Relaxed structures: TiN(001) on ZrO2(111) (baddeleyite structure)

The metal film is strained to fit the substrate, and the learned potential PET-MAD placed it. DFT then relaxed the substrate's upper half and the film's two nearest planes, with the rest of the film rigid.

The substrate's slab alone (48 O and 24 Zr atoms), relaxed in r2SCAN+rVV10:
72
Lattice="4.1843 6.7435 0 -10.4719 6.7435 0 0 0 27.4878" pbc="T T F"
O -4.007 3.567 5.5
O -7.151 10.31 5.5
O -1.075 2.902 5.769
O -6.321 5.459 5.839
O 1.007 5.459 5.839
O -4.219 9.646 5.769
O -2.502 6.27 6.024
O -5.646 13.013 6.024
Zr -4.341 5.273 6.437
Zr 2.987 5.273 6.437
Zr -0.751 4.881 6.503
Zr -3.895 11.625 6.503
Zr -2.982 2.312 6.693
Zr -6.126 9.055 6.693
Zr 0.361 1.599 6.773
Zr -2.783 8.342 6.773
O -4.689 7.441 7.093
O 2.639 7.441 7.093
O -8.041 8.318 7.156
O -0.713 8.318 7.156
O -2.702 4.117 7.619
O -5.846 10.86 7.619
O 0.308 3.471 7.751
O -2.835 10.215 7.751
O -7.862 5.826 8.326
O -0.534 5.826 8.326
O -4.878 5.175 8.499
O 2.45 5.175 8.499
O 0.43 0.945 8.73
O -2.714 7.689 8.73
O -6.108 8.602 8.908
O 1.22 8.602 8.908
Zr -8.02 7.625 9.282
Zr -0.692 7.625 9.282
Zr -4.595 7.146 9.359
Zr 2.733 7.146 9.359
Zr -6.757 4.445 9.516
Zr 0.571 4.445 9.516
Zr -3.329 3.961 9.652
Zr -6.473 10.704 9.652
O -8.329 9.719 9.977
O -1.001 9.719 9.977
O -1.299 3.893 10.163
O -4.442 10.636 10.163
O -6.472 6.41 10.381
O 0.857 6.41 10.381
O -3.486 5.77 10.563
O -6.629 12.514 10.563
O -1.187 1.373 11.14
O -4.33 8.116 11.14
O -8.646 7.471 11.265
O -1.318 7.471 11.265
O -3.294 3.286 11.754
O 0.686 4.139 11.779
O -6.438 10.03 11.754
O -2.457 10.882 11.779
Zr -1.218 3.243 12.121
Zr -4.361 9.987 12.121
Zr -8.354 9.27 12.192
Zr -1.026 9.27 12.192
Zr -6.996 6.31 12.443
Zr 0.332 6.31 12.443
Zr -3.265 6.711 12.382
Zr 4.063 6.711 12.382
O -1.498 5.314 12.862
O -4.642 12.057 12.862
O -5.019 6.122 13.049
O 2.309 6.122 13.049
O 0.211 1.943 13.122
O -2.933 8.687 13.122
O -7.326 8.016 13.381
O 0.002 8.016 13.381

The strained film alone (48 N and 48 Ti atoms), relaxed in r2SCAN+rVV10:
96
Lattice="4.1843 6.7435 0 -10.4719 6.7435 0 0 0 27.4878" pbc="T T F"
N -2.544 3.39 15.369
N 0.247 3.951 15.369
N -6.035 5.637 15.369
N -3.244 6.199 15.369
N -0.452 6.761 15.369
N 2.339 7.323 15.369
N -9.526 7.885 15.369
N -6.734 8.447 15.369
N -3.943 9.009 15.369
N -1.151 9.571 15.369
N -7.434 11.257 15.369
N -4.642 11.819 15.369
Ti -0.799 2.265 15.556
Ti -4.289 4.513 15.556
Ti -1.498 5.075 15.556
Ti 1.293 5.637 15.556
Ti -7.78 6.761 15.556
Ti -4.989 7.323 15.556
Ti -2.197 7.885 15.556
Ti 0.594 8.447 15.556
Ti -8.479 9.571 15.556
Ti -5.688 10.133 15.556
Ti -2.897 10.695 15.556
Ti -6.387 12.943 15.556
N -0.799 2.266 17.606
Ti -2.544 3.39 17.586
Ti 0.247 3.952 17.586
N -4.29 4.514 17.606
N -1.498 5.076 17.606
Ti -6.035 5.638 17.586
N 1.293 5.638 17.606
Ti -3.244 6.199 17.586
N -7.78 6.761 17.606
Ti -0.452 6.761 17.586
N -4.989 7.323 17.606
Ti 2.339 7.323 17.586
Ti -9.526 7.885 17.586
N -2.197 7.885 17.606
Ti -6.734 8.447 17.586
N 0.594 8.447 17.606
Ti -3.943 9.009 17.586
N -8.479 9.571 17.606
Ti -1.151 9.571 17.586
N -5.688 10.133 17.606
N -2.897 10.695 17.606
Ti -7.433 11.257 17.586
Ti -4.642 11.819 17.586
N -6.387 12.943 17.606
Ti -0.799 2.266 19.776
N -2.544 3.39 19.776
N 0.247 3.952 19.776
Ti -4.29 4.514 19.776
Ti -1.498 5.076 19.776
N -6.035 5.638 19.776
Ti 1.293 5.638 19.776
N -3.244 6.199 19.776
Ti -7.781 6.761 19.776
N -0.452 6.761 19.776
Ti -4.989 7.323 19.776
N 2.339 7.323 19.776
N -9.526 7.885 19.776
Ti -2.198 7.885 19.776
N -6.734 8.447 19.776
Ti 0.594 8.447 19.776
N -3.943 9.009 19.776
Ti -8.48 9.571 19.776
N -1.152 9.571 19.776
Ti -5.688 10.133 19.776
Ti -2.897 10.695 19.776
N -7.434 11.257 19.776
N -4.642 11.819 19.776
Ti -6.388 12.943 19.776
N -0.799 2.266 21.888
Ti -2.545 3.39 21.888
Ti 0.247 3.952 21.888
N -4.29 4.514 21.888
N -1.498 5.076 21.888
Ti -6.035 5.638 21.888
N 1.293 5.638 21.888
Ti -3.244 6.199 21.888
N -7.781 6.761 21.888
Ti -0.452 6.761 21.888
N -4.989 7.323 21.888
Ti 2.339 7.323 21.888
Ti -9.526 7.885 21.888
N -2.198 7.885 21.888
Ti -6.734 8.447 21.888
N 0.594 8.447 21.888
Ti -3.943 9.009 21.888
N -8.48 9.571 21.888
Ti -1.152 9.571 21.888
N -5.688 10.133 21.888
N -2.897 10.695 21.888
Ti -7.434 11.257 21.888
Ti -4.642 11.819 21.888
N -6.388 12.943 21.888
